Relaxed surfaces of CaCo7Si3 (I4/mmm)

Miller indices refer to the conventional cell with roughly a = 3.9 Å, c = 36.2 Å. A slab's termination, or an adsorbate's site, needn't be the most stable one. Unless it was free, the lattice is the bulk crystal's, which may come from another functional.

A (001) slab (4 Ca, 28 Co and 12 Si atoms, net moment 1.8 μB), relaxed in r2SCAN with the first 22 atoms held:
44
Lattice="3.9213 0 0 0 7.8426 0 0 0 33.1791" pbc="T T F"
Co 1.961 0 12.691
Co 0 1.961 12.691
Co 1.961 3.921 12.691
Co 0 5.882 12.691
Co 0 0 14.048
Co 0 3.921 14.048
Si 1.961 1.961 14.133
Si 1.961 5.882 14.133
Co 1.961 0 15.405
Co 0 1.961 15.405
Co 1.961 3.921 15.405
Co 0 5.882 15.405
Si 0 0 16.622
Si 0 3.921 16.622
Ca 1.961 1.961 17.873
Ca 1.961 5.882 17.873
Si 0 0 19.125
Si 0 3.921 19.125
Co 1.961 0 20.388
Co 0 1.961 20.388
Co 1.961 3.921 20.388
Co 0 5.882 20.388
Ca 0 0 7.74
Si 1.961 2.03 8.784
Si 1.961 5.813 8.784
Co 1.961 0 9.942
Co 0 1.979 9.963
Co 1.961 3.921 10.013
Co 0 5.864 9.962
Si 0 0 11.24
Co 1.961 1.947 11.318
Si 0 3.921 11.267
Co 1.961 5.895 11.318
Co 1.961 5.881 21.73
Co 1.961 1.96 21.764
Co 0 3.924 21.78
Co 0 7.838 21.779
Co 0 1.959 23.136
Co 1.961 3.958 23.149
Co 0 5.88 23.141
Co 1.961 7.803 23.149
Si 0 3.936 24.398
Si 0 7.824 24.398
Ca 1.961 1.959 25.441

A (1 1 10) slab (10 Ca, 70 Co and 30 Si atoms, net moment 1.6 μB), relaxed in r2SCAN:
110
Lattice="5.5455 0 0 0 22.8464 0 0 0 25.6774" pbc="T T F"
Si 0 1.78 7.641
Si 0 11.353 7.896
Co 1.335 0.049 8.038
Co 4.211 0.049 8.038
Ca 2.773 2.935 8.166
Co 2.773 21.001 8.176
Co 1.36 9.59 8.304
Co 4.186 9.59 8.304
Si 0 21.068 8.278
Ca 2.773 12.525 8.444
Co 0 7.694 8.501
Co 2.773 7.66 8.466
Co 1.395 19.113 8.478
Co 4.151 19.113 8.478
Si 0 17.201 8.693
Co 2.773 17.194 8.691
Co 1.377 5.766 8.758
Co 4.169 5.766 8.758
Si 0 3.875 8.946
Co 1.366 15.331 9.03
Co 4.179 15.331 9.03
Si 0 13.434 9.232
Si 2.773 0.24 9.731
Si 2.773 9.806 10.042
Co 1.393 21.286 10.142
Co 4.152 21.286 10.142
Co 0 19.332 10.329
Co 1.395 7.948 10.371
Co 4.151 7.948 10.371
Si 2.773 19.416 10.404
Ca 0 1.224 10.53
Co 0 5.972 10.677
Co 2.773 5.978 10.664
Co 1.391 17.426 10.684
Co 4.155 17.426 10.684
Ca 0 10.804 10.825
Co 1.378 4.045 10.878
Co 4.167 4.045 10.878
Co 0 15.498 10.901
Si 2.773 15.454 10.874
Co 1.373 13.586 11.14
Co 4.172 13.586 11.14
Si 2.773 2.222 11.221
Si 2.773 11.802 11.541
Si 0 21.392 11.939
Si 0 8.113 12.229
Co 1.396 19.605 12.294
Co 4.15 19.605 12.294
Co 1.388 6.285 12.599
Co 4.158 6.285 12.599
Co 2.773 17.678 12.611
Si 0 17.782 12.636
Ca 2.773 22.406 12.689
Co 0 4.338 12.839
Co 2.773 4.338 12.839
Co 1.373 15.761 12.839
Co 4.172 15.761 12.839
Ca 2.773 9.116 12.989
Si 0 13.74 13.041
Co 1.388 2.391 13.078
Co 4.158 2.391 13.078
Co 2.773 13.844 13.067
Si 0 0.563 13.449
Co 1.396 11.917 13.383
Co 4.15 11.917 13.383
Si 0 10.131 13.739
Si 2.773 19.72 14.137
Si 2.773 6.454 14.456
Co 1.373 17.936 14.537
Co 4.172 17.936 14.537
Co 1.378 4.631 14.799
Co 4.167 4.631 14.799
Co 0 16.024 14.777
Si 2.773 16.068 14.803
Ca 0 20.718 14.852
Co 0 2.704 15
Co 2.773 2.698 15.014
Co 1.391 14.097 14.994
Co 4.155 14.097 14.994
Ca 0 7.452 15.147
Co 1.395 0.728 15.306
Co 4.151 0.728 15.306
Si 2.773 12.106 15.274
Co 0 12.19 15.349
Co 1.393 10.236 15.535
Co 4.152 10.236 15.535
Si 2.773 21.716 15.635
Si 2.773 8.436 15.946
Si 0 18.088 16.445
Co 1.366 16.191 16.648
Co 4.179 16.191 16.648
Si 0 4.801 16.731
Co 1.377 2.91 16.92
Co 4.169 2.91 16.92
Si 0 14.321 16.984
Co 2.773 14.329 16.986
Co 0 0.982 17.176
Co 2.773 1.016 17.212
Co 1.395 12.41 17.199
Co 4.151 12.41 17.199
Ca 2.773 18.998 17.233
Si 0 10.454 17.4
Co 1.36 21.932 17.374
Co 4.186 21.932 17.374
Ca 2.773 5.741 17.511
Co 2.773 10.522 17.502
Co 1.335 8.627 17.639
Co 4.211 8.627 17.639
Si 0 20.169 17.781
Si 0 6.895 18.037

A (105) slab (8 Ca, 56 Co and 24 Si atoms, net moment 0.7 μB), relaxed in r2SCAN with the first 41 atoms held:
88
Lattice="3.9213 0 0 -1.9606 20.6363 0 0 0 29.9062" pbc="T T F"
Co 1.961 2.927 12.044
Si 1.961 7.131 12.086
Co 1.961 11.608 12.275
Si 1.961 15.854 12.339
Co 1.961 20.243 12.48
Co 0 8.242 12.686
Co 0 16.924 12.916
Co 1.961 0.801 13.125
Ca 0 5.098 13.217
Co 1.961 9.46 13.343
Ca 0 13.821 13.47
Co 1.961 18.118 13.561
Co 0 1.995 13.77
Co 0 10.677 14
Co 0 19.312 14.206
Si 1.961 3.065 14.347
Co 1.961 7.311 14.411
Si 1.961 11.788 14.6
Co 1.961 15.992 14.642
Si 1.961 20.58 14.89
Co 0 8.528 15.068
Si 0 17.112 15.246
Co 1.961 1.064 15.495
Si 1.961 5.269 15.537
Co 1.961 9.746 15.726
Si 1.961 13.991 15.789
Co 1.961 18.381 15.931
Co 0 6.379 16.136
Co 0 15.061 16.367
Co 0 19.574 16.575
Ca 0 3.235 16.667
Co 1.961 7.597 16.794
Ca 0 11.958 16.92
Co 1.961 16.255 17.012
Co 0 0.133 17.22
Co 0 8.814 17.451
Co 0 17.449 17.656
Si 1.961 1.203 17.798
Co 1.961 5.448 17.862
Si 1.961 9.925 18.051
Co 1.961 14.13 18.092
Co 1.96 11.171 7.633
Co 1.961 19.946 7.867
Co 0 12.328 8.241
Si 1.961 0.402 8.429
Si 1.961 9.039 8.637
Co 1.96 13.354 8.911
Si 1.96 17.853 8.873
Co 0 1.535 9.143
Co 0 10.13 9.161
Co 0 18.848 9.406
Co 1.961 2.66 9.693
Ca 0 7.008 9.72
Co 1.961 11.291 9.922
Ca 0 15.718 9.884
Co 1.962 19.998 10.121
Co 0 3.846 10.335
Co 0 12.579 10.572
Co 1.961 0.529 10.802
Si 1.961 4.908 10.838
Co 1.961 9.134 10.963
Si 1.961 13.678 11.186
Co 1.959 17.842 11.173
Si -0.003 1.808 11.466
Co 0 10.387 11.604
Si -0.004 18.965 11.775
Si 1.967 18.725 18.361
Co 0 6.644 18.486
Si -0.002 15.241 18.672
Co 0.004 19.852 18.962
Si 1.961 3.434 19.08
Co 1.961 7.852 19.159
Si 1.961 12.124 19.319
Co 1.963 16.523 19.332
Co 0 4.55 19.57
Co 0 13.193 19.811
Co 0.006 17.707 20.025
Ca 0.002 1.307 20.174
Co 1.961 5.681 20.193
Ca 0 9.918 20.418
Co 1.962 14.393 20.437
Co 1.964 18.851 20.731
Co 0 6.876 20.796
Co 0.002 15.523 20.986
Si 0.004 19.877 21.277
Si 1.961 7.702 21.495
Si 1.962 16.656 21.707
Co 0 17.76 22.267

A (107) slab (8 Ca, 56 Co and 24 Si atoms, net moment 0.4 μB), relaxed in r2SCAN with the first 39 atoms held:
88
Lattice="3.9213 0 0 -1.9606 22.7621 0 0 0 29.242" pbc="T T F"
Co 1.961 2.714 12.202
Co 1.961 15.748 12.223
Co 0 6.061 12.275
Co 1.961 9.409 12.347
Co 0 19.137 12.327
Ca 0 22.325 12.279
Co 0 3.797 13.021
Si 1.961 13.558 13.026
Co 1.961 7.144 13.093
Co 0 16.851 13.057
Si 1.961 20.144 13.088
Co 0 1.532 13.767
Co 1.961 4.879 13.839
Ca 0 11.377 13.835
Co 0 14.565 13.787
Co 0 8.226 13.911
Co 1.961 17.955 13.891
Si 1.961 2.547 14.534
Si 1.961 9.197 14.644
Co 1.961 15.669 14.621
Si 1.961 22.142 14.598
Si 0 6.029 14.708
Co 1.961 0.35 15.331
Co 0 3.697 15.403
Co 1.961 13.383 15.351
Ca 0 19.961 15.407
Co 1.961 7.044 15.475
Co 0 16.773 15.455
Co 0 1.432 16.149
Co 1.961 4.779 16.221
Si 1.961 11.194 16.154
Co 0 14.487 16.185
Si 1.961 17.78 16.216
Co 0 12.201 16.915
Co 1.961 21.93 16.895
Co 1.961 2.515 16.967
Co 0 5.862 17.04
Ca 0 9.013 16.963
Co 1.961 15.591 17.019
Co 0.001 6.47 7.668
Si 0.002 4.229 8.324
Si 1.962 7.471 8.391
Co 1.962 20.469 8.559
Co 1.963 5.155 9.023
Ca 1.962 2.035 9.089
Co 1.961 18.176 9.164
Co 0.001 8.48 9.274
Co 0.001 21.531 9.341
Co 0.002 6.175 9.893
Si 1.961 15.983 9.931
Co 0.001 19.275 9.876
Si 1.962 22.583 9.874
Co 1.962 9.507 9.988
Co 0.003 3.898 10.62
Co 0 16.978 10.6
Ca 0 13.813 10.686
Co 1.962 7.235 10.757
Co 0.001 10.583 10.8
Co 1.961 20.363 10.795
Si 0 1.752 11.446
Si 1.966 4.912 11.386
Si 1.961 11.553 11.465
Co 1.961 18.05 11.496
Si 0.001 8.394 11.608
Si 1.96 0.18 17.635
Co 1.961 13.282 17.741
Si 1.96 6.837 17.796
Si 1.96 19.778 17.778
Si -0.006 3.663 17.856
Co 0 20.751 18.443
Co -0.002 1.339 18.483
Co 1.957 4.681 18.618
Co 1.96 10.941 18.552
Co 0 14.403 18.645
Ca 0 17.501 18.553
Co 0 12.115 19.177
Co 1.958 2.401 19.348
Si 1.961 15.271 19.324
Co 1.96 21.829 19.251
Si 1.96 8.759 19.396
Co -0.001 9.93 19.804
Co 1.959 0.095 19.969
Ca -0.002 6.536 20.146
Co 1.961 13.033 20.073
Co -0.003 3.419 20.218
Si -0.001 1.103 20.85
Si 1.958 4.344 20.914
Co 1.959 2.103 21.574

A (001) slab (2 Ca, 14 Co and 6 Si atoms, net moment 1.4 μB), relaxed in r2SCAN with the first 9 atoms held:
22
Lattice="3.9213 0 0 0 3.9213 0 0 0 31.9278" pbc="T T F"
Co 1.961 1.961 12.797
Si 0 0 12.881
Co 1.961 0 14.154
Co 0 1.961 14.154
Si 1.961 1.961 15.37
Ca 0 0 16.622
Si 1.961 1.961 17.874
Co 1.961 0 19.136
Co 0 1.961 19.136
Si 0 0 7.643
Co 1.961 0 8.722
Co 0 1.961 8.722
Si 1.961 1.961 9.983
Co 0 0 10.124
Co 1.961 0 11.435
Co 0 1.961 11.435
Co 0 0 20.514
Co 1.961 1.961 20.534
Co 1.961 0 21.891
Co 0 1.961 21.891
Si 1.961 1.961 23.208
Ca 0 0 24.263

A (103) slab (6 Ca, 42 Co and 18 Si atoms, net moment 0.6 μB), relaxed in r2SCAN with the first 26 atoms held:
66
Lattice="3.9213 0 0 -1.9606 19.088 0 0 0 26.9162" pbc="T T F"
Si 0 1.274 11.388
Co 0 8.199 11.57
Co 0 14.859 11.667
Co 1.961 2.431 11.763
Si 1.961 9.356 11.945
Co 1.961 16.175 12.093
Co 0 3.722 12.181
Co 1.961 5.013 12.599
Si 1.961 11.738 12.717
Ca 0 18.567 12.868
Si 0 6.384 13.043
Co 0 12.938 13.106
Co 1.961 7.595 13.436
Co 1.961 14.255 13.532
Co 0 1.827 13.628
Si 1.961 3.038 14.021
Co 0 15.571 13.958
Ca 0 9.942 14.196
Si 1.961 16.772 14.347
Co 0 4.409 14.465
Co 1.961 5.699 14.883
Co 1.961 12.334 14.971
Si 0 0.066 15.119
Co 0 6.991 15.301
Co 0 13.65 15.397
Co 1.961 1.222 15.494
Si 0.002 2.785 7.592
Co 1.961 14.878 7.626
Co 0 16.118 8.034
Co 1.963 3.71 8.099
Co 0.002 5.014 8.479
Co 1.961 17.279 8.46
Co 1.962 6.161 8.933
Ca 1.961 0.738 8.956
Si 1.961 12.963 9
Si 0.001 7.502 9.283
Co 0 14.121 9.324
Co 1.961 8.649 9.759
Co 1.961 15.435 9.844
Co 0.004 3.055 9.9
Si 1.966 4.239 10.313
Co 0 16.825 10.256
Ca 0 11.109 10.357
Si 1.961 18.033 10.626
Co 0 5.614 10.782
Co 1.96 6.889 11.161
Co 1.961 13.503 11.257
Si 1.96 8.151 15.712
Co 1.961 14.953 15.818
Co 0.001 2.534 15.903
Co 1.961 3.806 16.283
Si 1.96 10.566 16.569
Ca 0 17.292 16.748
Si -0.005 5.181 16.753
Co 0 11.768 16.826
Co 1.958 6.367 17.168
Co 1.961 12.999 17.218
Co 0 0.774 17.299
Co 0 14.29 17.616
Si 1.96 1.917 17.78
Ca -0.001 8.618 18.029
Co -0.001 3.259 18.131
Si 1.961 15.228 18.142
Co 1.959 4.408 18.585
Co -0.002 5.711 18.971
Si 1.959 6.64 19.479

A (118) slab (10 Ca, 70 Co and 30 Si atoms, net moment 0.5 μB), relaxed in r2SCAN with the first 38 atoms held:
110
Lattice="5.5455 0 0 2.7728 21.2783 0 0 0 27.1316" pbc="T T F"
Co 2.773 9.716 11.535
Co 5.546 9.716 11.535
Co 1.386 2.116 11.767
Co 4.159 2.116 11.767
Ca 2.773 4.944 11.87
Si 5.546 15.556 11.853
Co 1.386 7.813 11.998
Co 4.159 7.813 11.998
Co 2.773 0.235 12.243
Si 5.546 0.307 12.287
Si 5.546 6.013 12.523
Co 4.159 19.633 12.719
Co 6.932 19.633 12.719
Si 2.773 11.974 12.915
Si 2.773 17.68 13.151
Co 5.546 17.752 13.195
Co 1.386 10.174 13.44
Co 4.159 10.174 13.44
Si 2.773 2.431 13.584
Ca 5.546 13.043 13.567
Co 4.159 15.871 13.67
Co 6.932 15.871 13.67
Co 2.773 8.271 13.902
Co 5.546 8.271 13.902
Co 1.386 0.671 14.133
Co 4.159 0.671 14.133
Ca 5.546 3.499 14.236
Si 2.773 14.111 14.22
Co 1.386 6.368 14.364
Co 4.159 6.368 14.364
Co 2.773 20.068 14.609
Si 5.546 20.14 14.653
Si 2.773 4.568 14.889
Co 4.159 18.187 15.085
Co 6.932 18.187 15.085
Si 5.546 10.529 15.281
Si 5.546 16.235 15.517
Co 2.773 16.307 15.561
Co 2.773 3.21 7.498
Si 5.546 3.002 7.66
Co 1.454 1.253 8.063
Co 4.092 1.253 8.063
Si 2.773 14.777 8.259
Co 5.546 20.595 8.448
Si 2.773 20.674 8.424
Ca 5.546 15.99 8.692
Co 4.136 13.067 8.838
Co 6.955 13.067 8.838
Si 2.773 5.267 8.951
Co 4.121 18.814 8.971
Co 6.97 18.814 8.971
Co 2.773 11.209 9.217
Co 5.546 11.17 9.191
Co 1.373 3.579 9.412
Co 4.172 3.579 9.412
Ca 5.546 6.433 9.403
Si 2.773 16.946 9.409
Co 1.396 9.317 9.658
Co 4.15 9.317 9.658
Co 5.546 1.65 9.864
Si 2.773 1.761 9.934
Si 2.773 7.457 10.074
Co 4.166 21.069 10.376
Co 6.925 21.069 10.376
Si 5.546 13.446 10.554
Si 5.546 19.119 10.792
Co 2.773 19.174 10.822
Co 4.163 11.637 11.064
Co 6.928 11.637 11.064
Si 5.546 3.88 11.211
Ca 2.773 14.501 11.238
Co 4.15 17.304 11.281
Co 6.941 17.304 11.281
Co 1.394 8.749 15.825
Co 4.152 8.749 15.825
Ca 2.773 11.585 15.876
Si 5.546 0.955 15.954
Co 4.167 14.41 15.99
Co 6.924 14.41 15.99
Co 2.773 6.855 16.247
Co 5.546 6.852 16.255
Co 4.18 20.509 16.507
Co 6.911 20.509 16.507
Ca 2.773 2.023 16.567
Si 5.546 12.658 16.572
Co 1.382 4.92 16.735
Co 4.163 4.92 16.735
Si 2.773 18.684 16.931
Co 5.546 18.592 17.05
Si 5.546 3.104 17.232
Co 4.15 16.76 17.436
Co 6.941 16.76 17.436
Si 2.773 9.104 17.732
Si 2.773 14.817 17.814
Co 5.546 14.907 17.923
Co 1.395 7.23 18.136
Co 4.15 7.23 18.136
Co 4.109 13.017 18.235
Co 6.983 13.017 18.235
Ca 5.546 10.135 18.392
Si 5.546 20.791 18.389
Co 2.773 5.336 18.581
Co 5.546 5.37 18.611
Si 2.773 11.337 18.803
Co 4.069 18.964 18.784
Co 7.022 18.964 18.784
Co 1.421 3.458 18.941
Co 4.125 3.458 18.941
Ca 5.546 0.566 19.06
Si 2.773 1.738 19.533

A (118) slab (10 Ca, 70 Co and 30 Si atoms, net moment 2.3 μB), relaxed in r2SCAN:
110
Lattice="5.5455 0 0 2.7728 21.2783 0 0 0 26.8515" pbc="T T F"
Co 1.392 2.742 7.7
Si 5.527 16.229 7.776
Si 2.765 0.87 8.013
Co 5.495 0.888 8.003
Ca 2.752 17.426 8.216
Co 4.187 14.505 8.379
Co 6.881 14.511 8.381
Si 5.56 6.697 8.493
Co 4.138 20.344 8.506
Co 6.881 20.317 8.493
Co 2.765 12.606 8.736
Co 5.539 12.639 8.769
Co 1.347 4.951 8.945
Ca 2.779 7.885 8.913
Si 5.516 18.449 8.877
Co 4.187 4.984 8.981
Co 4.165 10.753 9.219
Co 6.921 10.755 9.219
Co 2.882 3.105 9.319
Si 5.518 3.185 9.501
Si 5.548 8.891 9.601
Co 1.366 1.247 9.957
Co 4.158 1.238 9.957
Si 2.764 14.878 10.082
Si 2.762 20.596 10.345
Co 5.531 20.643 10.373
Co 4.145 13.064 10.609
Co 6.932 13.067 10.611
Si 2.767 5.325 10.696
Ca 5.534 15.949 10.748
Co 4.157 18.765 10.76
Co 6.908 18.766 10.758
Co 2.769 11.137 11.102
Co 5.543 11.133 11.112
Co 1.429 3.557 11.272
Co 4.151 3.573 11.329
Si 2.761 17.017 11.335
Ca 5.543 6.384 11.424
Co 1.38 9.233 11.506
Co 4.165 9.234 11.506
Co 5.549 1.693 11.818
Si 2.777 1.762 11.856
Si 2.774 7.447 12.015
Co 4.162 21.071 12.283
Co 6.924 21.072 12.277
Si 5.535 13.416 12.446
Si 5.54 19.11 12.646
Co 2.767 19.183 12.665
Co 4.155 11.632 12.998
Co 6.929 11.633 12.998
Si 5.566 3.868 13.098
Ca 2.761 14.49 13.101
Co 4.144 17.306 13.156
Co 6.925 17.308 13.153
Co 2.773 9.716 13.426
Co 5.546 9.716 13.426
Co 1.401 2.126 13.695
Co 4.166 2.124 13.698
Ca 2.785 4.942 13.75
Si 5.525 15.564 13.754
Co 1.391 7.8 13.853
Co 4.162 7.799 13.853
Co 2.779 0.249 14.187
Si 5.551 0.323 14.206
Si 5.556 6.016 14.405
Co 4.156 19.639 14.569
Co 6.94 19.639 14.574
Si 2.771 11.985 14.837
Si 2.769 17.671 14.996
Co 5.542 17.739 15.033
Co 1.38 10.198 15.346
Co 4.166 10.199 15.346
Ca 5.548 13.048 15.428
Si 2.784 2.415 15.517
Co 6.94 15.859 15.523
Co 4.116 15.875 15.579
Co 2.776 8.295 15.75
Co 5.549 8.3 15.739
Co 1.388 0.667 16.092
Co 4.183 0.666 16.093
Ca 5.557 3.484 16.103
Co 1.4 6.368 16.243
Co 4.159 6.366 16.24
Si 2.778 14.108 16.155
Co 2.787 20.068 16.478
Si 5.556 20.114 16.507
Si 2.781 4.555 16.77
Co 4.179 18.185 16.895
Co 6.933 18.194 16.894
Si 5.543 10.542 17.251
Si 5.574 16.248 17.35
Co 2.663 16.327 17.532
Co 1.381 8.679 17.632
Co 4.17 8.677 17.632
Ca 2.766 11.547 17.938
Co 6.904 14.448 17.871
Co 4.198 14.481 17.907
Si 5.575 0.983 17.975
Co 2.781 6.826 18.116
Co 5.552 6.793 18.083
Co 4.18 20.367 18.346
Si 5.531 12.736 18.358
Co 6.983 20.393 18.359
Co 1.358 4.927 18.473
Co 4.211 4.921 18.47
Ca 2.794 2.006 18.635
Co 5.596 18.544 18.849
Si 2.781 18.563 18.839
Si 5.564 3.204 19.075
Co 4.154 16.69 19.152

A (101) slab (6 Ca, 42 Co and 18 Si atoms, net moment 0.3 μB), relaxed in r2SCAN with the first 24 atoms held:
66
Lattice="3.9213 0 0 -1.9606 18.2646 0 0 0 26.4471" pbc="T T F"
Si 1.961 12.303 11.14
Si 1.961 14.792 11.409
Co 0 16.047 11.544
Co 1.961 17.423 11.693
Co 1.961 0.534 11.841
Si 0 1.789 11.977
Si 0 4.278 12.245
Co 1.961 5.487 12.376
Co 0 6.836 12.522
Co 1.961 8.185 12.667
Si 0 9.618 12.822
Co 1.961 10.884 12.959
Ca 0 13.337 13.224
Co 1.961 15.837 13.493
Co 0 17.212 13.642
Co 0 0.323 13.79
Ca 1.961 2.823 14.06
Co 0 5.276 14.325
Si 1.961 6.542 14.462
Co 0 7.975 14.617
Co 1.961 9.324 14.762
Co 0 10.673 14.908
Si 1.961 11.882 15.038
Si 1.961 14.371 15.307
Si 1.961 15.557 7.389
Co 0 16.587 7.728
Co 1.961 17.93 7.836
Co 1.961 0.942 8.028
Si 0 2.169 7.982
Si 0 4.721 8.273
Co 1.96 5.895 8.532
Co 0 7.249 8.634
Co 1.96 8.513 8.838
Si 0 9.901 8.898
Co 1.961 11.132 9.145
Ca 0 13.806 9.168
Co 1.961 16.298 9.604
Co 0 17.662 9.776
Co 0 0.778 9.903
Ca 1.961 3.238 10.11
Co 0 5.67 10.41
Si 1.96 6.931 10.579
Co 0 8.372 10.746
Co 1.961 9.712 10.868
Co 0 11.072 10.982
Co 0 15.61 15.464
Co 1.961 17.022 15.564
Co 1.961 0.16 15.755
Si 0 1.41 15.891
Si 0 3.842 16.17
Co 1.96 5.074 16.292
Co -0.001 6.431 16.411
Co 1.96 7.755 16.523
Si 0.004 9.202 16.698
Co 1.963 10.446 16.86
Ca 0 12.899 17.278
Co 1.961 15.546 17.315
Co 0 16.828 17.513
Co 1.961 18.111 17.592
Ca 1.96 2.423 18.045
Co -0.001 4.984 18.155
Si 1.96 6.205 18.39
Co 0 7.596 18.439
Co 1.962 8.819 18.649
Co 0.002 10.173 18.757
Si 1.962 11.188 19.062

A (114) slab (10 Ca, 70 Co and 30 Si atoms, net moment 1.2 μB), relaxed in r2SCAN with the first 38 atoms held:
110
Lattice="5.5455 0 0 2.7728 18.987 0 0 0 27.8831" pbc="T T F"
Si 5.546 12.407 11.645
Co 1.386 8.445 11.884
Co 4.159 8.445 11.884
Si 2.773 4.066 11.997
Co 5.546 4.147 12.021
Co 2.773 14.938 12.417
Co 5.546 14.938 12.417
Co 2.773 6.742 12.814
Si 5.546 6.823 12.838
Co 1.386 2.444 12.951
Co 4.159 2.444 12.951
Si 5.546 17.468 13.19
Co 4.159 13.21 13.339
Co 6.932 13.21 13.339
Si 2.773 9.203 13.565
Ca 2.773 18.666 13.556
Co 1.386 5.039 13.743
Co 4.159 5.039 13.743
Si 2.773 0.876 13.921
Ca 5.546 10.4 13.931
Co 4.159 15.856 14.148
Co 6.932 15.856 14.148
Si 2.773 11.598 14.297
Co 1.386 7.635 14.536
Co 4.159 7.635 14.536
Si 5.546 3.256 14.648
Co 2.773 3.337 14.673
Co 2.773 14.128 15.069
Co 5.546 14.128 15.069
Co 5.546 5.932 15.466
Si 2.773 6.013 15.49
Co 1.386 1.634 15.603
Co 4.159 1.634 15.603
Si 2.773 16.658 15.842
Co 4.159 12.4 15.991
Co 6.932 12.4 15.991
Si 5.546 8.393 16.217
Ca 5.546 17.856 16.208
Co 2.773 8.561 7.529
Co 1.284 4.181 7.716
Co 4.262 4.181 7.716
Si 5.546 8.323 7.705
Si 2.773 0.112 7.979
Ca 5.546 1.322 8.164
Co 4.216 15.024 8.174
Co 6.875 15.024 8.174
Si 2.773 10.812 8.349
Si 2.773 2.526 8.527
Co 1.424 6.638 8.464
Co 4.121 6.638 8.464
Ca 5.546 12.001 8.538
Si 2.773 13.23 8.846
Co 4.265 17.456 8.875
Co 6.826 17.456 8.875
Co 2.773 4.955 9.318
Co 1.376 9.296 9.254
Co 4.169 9.296 9.254
Si 5.546 4.936 9.439
Co 2.773 15.803 9.832
Co 5.546 15.771 9.908
Co 5.546 7.523 10.13
Si 2.773 7.642 10.171
Co 1.403 3.244 10.296
Co 4.143 3.244 10.296
Si 2.773 18.264 10.462
Co 4.145 13.996 10.649
Co 6.946 13.996 10.649
Ca 2.773 0.507 10.931
Si 5.546 10.018 10.925
Co 1.401 5.856 11.119
Co 4.145 5.856 11.119
Si 5.546 1.703 11.253
Ca 2.773 11.241 11.299
Co 4.139 16.698 11.549
Co 6.952 16.698 11.549
Co 1.403 4.227 16.369
Co 4.143 4.227 16.369
Si 5.546 0.061 16.571
Ca 2.773 9.565 16.575
Co 4.169 15.072 16.826
Co 6.922 15.072 16.826
Si 5.546 10.783 16.931
Co 1.403 6.849 17.19
Co 4.142 6.849 17.19
Si 2.773 2.439 17.318
Co 5.546 2.561 17.356
Co 2.773 13.331 17.682
Co 5.546 13.324 17.682
Si 5.546 5.156 18.041
Co 1.373 0.793 18.24
Co 4.173 0.793 18.24
Co 2.773 5.135 18.165
Co 4.167 11.547 18.63
Co 6.924 11.547 18.63
Si 5.546 15.856 18.605
Co 1.424 3.453 19.019
Co 4.121 3.453 19.019
Si 2.773 7.559 18.977
Ca 2.773 17.024 18.978
Si 5.546 18.268 19.147
Ca 5.546 8.777 19.301
Co 4.157 14.111 19.433
Co 6.934 14.111 19.433
Si 2.773 10.01 19.562
Si 5.546 1.773 19.787
Co 1.28 5.905 19.77
Co 4.265 5.905 19.77
Co 2.773 1.533 19.961
Co 2.773 12.429 20.315
Co 5.546 12.446 20.291

A (116) slab (10 Ca, 70 Co and 30 Si atoms, net moment 1.1 μB), relaxed in r2SCAN:
110
Lattice="5.5455 0 0 0 19.9737 0 0 0 27.9414" pbc="T T F"
Si 0 2.345 7.624
Ca 2.773 3.56 7.944
Co 1.49 6.445 7.887
Co 4.055 6.445 7.887
Co 0 10.817 8.263
Co 1.352 0.71 8.418
Co 4.193 0.71 8.418
Si 2.773 10.554 8.404
Si 0 4.69 8.478
Co 1.347 8.786 8.938
Co 4.198 8.786 8.938
Co 2.773 18.835 8.98
Co 0 18.87 9.011
Si 0 12.934 9.387
Co 0 7.009 9.573
Si 2.773 6.981 9.697
Ca 2.773 14.149 9.708
Co 1.381 17.048 9.664
Co 4.165 17.048 9.664
Si 2.773 1.265 10.074
Co 1.4 11.313 10.069
Co 4.146 11.313 10.069
Si 0 15.244 10.247
Co 1.37 5.191 10.319
Co 4.175 5.191 10.319
Ca 0 2.417 10.604
Co 2.773 9.44 10.703
Si 0 9.56 10.76
Co 1.392 19.502 10.792
Co 4.154 19.502 10.792
Si 2.773 3.54 11.075
Co 1.365 7.669 11.481
Co 4.18 7.669 11.481
Co 0 17.638 11.506
Co 2.773 17.64 11.494
Si 2.773 11.827 11.813
Si 0 5.775 12.113
Co 2.773 5.853 12.141
Co 1.378 15.796 12.117
Co 4.168 15.796 12.117
Ca 0 12.97 12.357
Si 0 0.095 12.575
Co 1.389 10.137 12.56
Co 4.157 10.137 12.56
Co 1.394 4.043 12.846
Co 4.152 4.043 12.846
Si 2.773 14.09 12.848
Ca 2.773 1.242 13.101
Co 0 8.343 13.292
Si 2.773 8.411 13.291
Co 1.385 18.357 13.317
Co 4.16 18.357 13.317
Si 0 2.38 13.625
Co 1.387 6.523 13.971
Co 4.158 6.523 13.971
Co 0 16.509 13.971
Co 2.773 16.509 13.971
Si 0 10.666 14.317
Co 0 4.702 14.649
Co 1.385 14.662 14.624
Co 4.16 14.662 14.624
Si 2.773 4.634 14.651
Ca 2.773 11.803 14.841
Co 1.394 9.003 15.096
Co 4.152 9.003 15.096
Si 2.773 18.929 15.093
Co 1.389 2.908 15.382
Co 4.157 2.908 15.382
Si 0 12.95 15.366
Ca 0 0.075 15.585
Co 2.773 7.192 15.8
Si 0 7.27 15.829
Co 1.378 17.223 15.824
Co 4.168 17.223 15.824
Si 2.773 1.218 16.128
Co 0 15.381 16.436
Co 2.773 15.379 16.447
Co 1.365 5.376 16.46
Co 4.18 5.376 16.46
Si 2.773 9.505 16.867
Co 1.392 13.517 17.15
Co 4.154 13.517 17.15
Si 0 3.486 17.181
Co 2.773 3.605 17.238
Ca 0 10.628 17.338
Co 1.37 7.854 17.623
Co 4.175 7.854 17.623
Si 0 17.775 17.694
Co 1.4 1.732 17.873
Co 4.146 1.732 17.873
Si 2.773 11.78 17.867
Si 2.773 6.064 18.245
Ca 2.773 18.869 18.233
Co 1.381 15.971 18.278
Co 4.165 15.971 18.278
Co 0 6.036 18.369
Si 0 0.111 18.554
Co 0 14.149 18.931
Co 1.347 4.259 19.004
Co 4.198 4.259 19.004
Co 2.773 14.184 18.962
Si 2.773 2.491 19.538
Si 0 8.355 19.464
Co 1.352 12.335 19.524
Co 4.193 12.335 19.524
Co 0 2.228 19.679
Ca 2.773 9.485 19.997
Co 1.49 6.6 20.054
Co 4.055 6.6 20.054
Si 0 10.7 20.317
